Relaxed surfaces of GaAlAsP (R3m)

Miller indices refer to the conventional cell with roughly a = 3.9 Å, c = 19.2 Å. A slab's termination, or an adsorbate's site, needn't be the most stable one. Unless it was free, the lattice is the bulk crystal's, which may come from another functional.

A (11-20) slab (7 Al, 7 As, 7 Ga and 7 P atoms), relaxed in r2SCAN+rVV10:
28
Lattice="6.803 0 0 2.2677 6.4168 0 0 0 25.7232" pbc="T T F"
As 4.448 0.792 6.656
P 2.228 4.009 6.86
Al 4.277 3.079 7.449
Ga 8.804 6.254 7.359
Ga 3.484 0.052 8.808
As 1.207 0.9 8.922
Al 1.208 3.351 8.884
P 5.745 4.1 8.966
Ga 0.057 0.029 10.904
As 4.581 0.886 10.856
Al 4.593 3.347 10.926
P 2.318 4.08 10.893
Ga 3.47 0.048 12.862
As 1.194 0.893 12.862
Al 1.199 3.346 12.862
P 5.739 4.099 12.862
Ga 0.057 0.029 14.82
Al 4.593 3.347 14.797
P 2.318 4.08 14.83
As 4.581 0.886 14.867
As 1.207 0.9 16.801
Al 1.208 3.351 16.839
P 5.745 4.1 16.757
Ga 3.484 0.052 16.915
Al 4.277 3.079 18.274
Ga 8.804 6.254 18.364
P 2.228 4.009 18.864
As 4.448 0.792 19.067

A (01-18) slab (7 Al, 7 As, 7 Ga and 7 P atoms), relaxed in r2SCAN+rVV10 with the first 12 atoms held:
28
Lattice="3.9277 0 0 0 11.1109 0 0 0 25.8075" pbc="T T F"
P 1.964 1.412 10.934
Ga 0 5.553 10.899
As 1.964 6.973 10.943
Al 0 0.055 10.98
Ga 1.964 2.776 12.863
As 0 4.196 12.907
Al 1.964 8.389 12.944
P 0 9.746 12.898
Ga 0 -0.001 14.828
As 1.964 1.419 14.872
Al 0 5.612 14.909
P 1.964 6.969 14.863
As 1.964 1.665 6.746
P 1.964 6.996 6.881
Ga 0 0.458 7.402
Al 0 5.909 7.496
Ga 1.964 8.296 8.853
Al 1.964 2.782 8.954
P 0 4.129 9.008
As 0 9.739 8.962
P 0 4.178 16.807
As 0 9.695 16.843
Al 1.964 2.829 16.913
Ga 1.964 8.253 16.886
Al 0 0.475 18.339
Ga 0 5.888 18.383
P 1.964 1.58 18.912
As 1.964 7.08 19.07

A (11-29) slab (8 Al, 8 As, 8 Ga and 8 P atoms), relaxed in r2SCAN+rVV10 with the first 12 atoms held:
32
Lattice="6.803 0 0 -1.1338 8.7113 0 0 0 25.3014" pbc="T T F"
Ga 1.134 8.12 10.52
As 0 0.039 11.098
Al 3.402 3.173 11.31
P 1.134 3.723 11.814
Ga 4.535 6.792 11.966
As 2.268 7.422 12.545
Al 0 1.845 12.756
P 4.535 2.395 13.261
Ga 1.134 5.464 13.413
As 5.669 6.094 13.992
Al 3.402 0.517 14.203
P 1.134 1.067 14.708
P 4.412 7.727 7.271
Al -0.13 7.731 7.654
As -0.214 2.839 7.894
Ga 1.672 1.407 7.959
Al 3.511 6.234 8.727
P 1.174 6.274 8.936
Ga 5.673 0.777 8.953
As 3.418 1.405 9.626
Al 0.042 4.344 9.803
P 4.596 5.014 10.378
Ga 4.564 4.099 14.985
As 2.183 4.643 15.526
Al -0.983 7.901 15.677
P 3.534 8.408 16.063
Ga 0.921 2.631 16.47
Al 1.959 6.803 16.627
As 5.544 3.538 17.16
Ga 4.124 1.597 17.317
P 0.183 7.724 17.749
As 1.956 1.247 18.313

A (10-11) slab (10 Al, 10 As, 10 Ga and 10 P atoms), relaxed in r2SCAN+rVV10 with the first 16 atoms held:
40
Lattice="6.8057 0 0 2.2668 7.5213 0 0 0 29.4227" pbc="T T F"
Al 4.623 0.658 11.977
Al 5.757 4.418 11.977
As 2.312 1.354 12.404
As 3.445 5.115 12.404
Ga 2.261 3.421 13.669
Ga 3.394 7.182 13.669
P 5.705 0.332 14.08
P 6.838 4.092 14.08
Al 5.757 2.367 15.327
Al 6.89 6.128 15.327
As 3.445 3.064 15.753
As 4.579 6.825 15.753
Ga 2.261 1.37 17.019
Ga 3.394 5.13 17.019
P 6.838 2.041 17.43
P 7.971 5.802 17.43
P 4.391 0.737 7.291
P 5.542 4.463 7.283
Ga 8.472 6.932 7.437
Ga 7.788 4.559 7.455
Al 5.703 6.472 8.543
Al 4.712 2.684 8.564
As 2.356 3.375 9.052
As 3.425 7.202 9.069
Ga 1.083 1.749 10.3
Ga 2.236 5.469 10.325
P 6.796 6.153 10.744
P 5.679 2.394 10.765
Al 5.771 0.319 18.61
Al 6.868 4.074 18.657
As 3.463 1.044 19.071
As 4.564 4.744 19.243
Ga 3.424 2.973 20.539
Ga 4.744 6.864 20.452
P 2.442 7.481 20.687
P 7.907 3.761 20.856
Al 6.408 2.044 21.557
Al 7.651 6.025 21.556
As 4.292 2.058 22.705
As 5.853 7.158 22.681

A (11-26) slab (7 Al, 7 As, 7 Ga and 7 P atoms), relaxed in r2SCAN+rVV10 with the first 12 atoms held:
28
Lattice="6.803 0 0 2.2677 7.5234 0 0 0 24.4368" pbc="T T F"
Ga 2.268 5.467 10.32
Al 1.134 1.79 10.372
P 5.669 2.426 10.761
As 6.803 6.197 10.767
Al 4.535 0.765 12.047
Ga 5.669 4.442 11.995
P 2.268 1.401 12.436
As 3.402 5.172 12.442
Ga 2.268 3.417 13.67
Al 3.402 7.263 13.722
P 5.669 0.376 14.111
As 6.803 4.147 14.117
As 4.32 0.814 7.147
P 5.522 4.45 7.263
Ga 8.439 6.911 7.457
Al 7.765 4.497 7.587
Ga 5.647 6.474 8.484
Al 4.621 2.758 8.601
P 2.336 3.402 9.146
As 3.413 7.248 9.095
Ga 5.737 2.308 15.439
Al 6.961 6.252 15.432
P 4.674 6.851 15.742
As 3.361 3.097 15.926
Al 3.067 5.423 16.599
Ga 1.835 1.366 16.689
P 8.096 6.526 17.536
As 6.459 1.311 17.664

A (11-29) slab (8 Al, 8 As, 8 Ga and 8 P atoms), relaxed in r2SCAN+rVV10 with the first 12 atoms held:
32
Lattice="6.803 0 0 -1.1338 8.7113 0 0 0 25.3611" pbc="T T F"
Al 1.134 1.103 10.653
P 5.669 1.653 11.158
Ga 2.268 4.722 11.31
As 0 5.352 11.889
Al 3.402 8.486 12.1
P 2.268 0.325 12.605
Ga 5.669 3.394 12.756
As 3.402 4.024 13.335
Al 0 7.158 13.547
P 4.535 7.708 14.051
Ga 2.268 2.065 14.203
As 0 2.696 14.782
As 4.364 0.788 7.175
Ga -0.086 0.814 7.605
P 5.529 4.382 8.099
Al 0.618 3.131 8.167
Ga 2.396 7.887 8.666
As 0.004 7.952 8.953
Al 4.56 2.44 9.102
P 2.32 2.987 9.74
Ga 5.717 5.937 9.813
As 3.456 6.669 10.426
Al 3.398 5.829 15.096
P 1.033 6.318 15.589
Ga 5.864 0.699 15.702
As 3.562 1.271 16.173
Al -0.224 4.376 16.545
Ga 0.797 8.344 16.762
P 4.399 5.159 17.11
Al 3.011 3.317 17.318
As 0.17 0.748 17.958
P 0.894 3.039 18.22
